Relaxed structures: P63/mmc WS2(0001) on P63/mmc MoS2(0001)

1 cell of WS2(0001) on 1 of MoS2(0001), with [1-210] along [11-20]; the film is strained by +0.2% and +0.2% in the plane and +0.3% along its normal. The learned potential PET-MAD placed the film on the substrate, for up to three pairs of terminations. DFT then relaxed up to 6 Å on each side of the interface, with the rest of the substrate held and the rest of the film rigid, and the same atoms of each slab alone.

The interface (4 Mo, 16 S and 4 W atoms), relaxed in r2SCAN+rVV10:
24
Lattice="3.1748 0 0 -1.5874 2.7494 0 0 0 60.48" pbc="T T F"
S 1.586 0.918 7.124
Mo -0.002 1.833 8.68
S 1.585 0.918 10.236
S 0 1.833 13.285
Mo 1.587 0.916 14.841
S 0 1.833 16.397
S 1.587 0.916 19.487
Mo 0 1.833 21.042
S 1.587 0.916 22.598
S -0.005 1.834 25.617
Mo 1.582 0.917 27.171
S -0.005 1.834 28.722
S -0.008 0.014 31.783
W 1.579 0.93 33.341
S -0.008 0.014 34.901
S -0.003 1.839 38.045
W 1.584 0.923 39.606
S -0.003 1.839 41.166
S 1.584 0.923 44.276
W -0.003 1.839 45.836
S 1.584 0.922 47.397
S -0.003 1.839 50.448
W 1.585 0.921 52.008
S -0.002 1.839 53.567

The strained slab of P63/mmc WS2(0001) alone (8 S and 4 W atoms), relaxed in r2SCAN+rVV10:
12
Lattice="3.1748 0 0 -1.5874 2.7494 0 0 0 35.84" pbc="T T F"
S -0.003 0.006 7.099
W 1.583 0.922 8.658
S 3.17 0.006 10.216
S -0.001 1.839 13.22
W 1.587 0.922 14.78
S 0 1.839 16.34
S 1.587 0.922 19.45
W 0 1.839 21.01
S 1.587 0.922 22.571
S 0 1.838 25.622
W 1.588 0.921 27.182
S 0.001 1.839 28.741
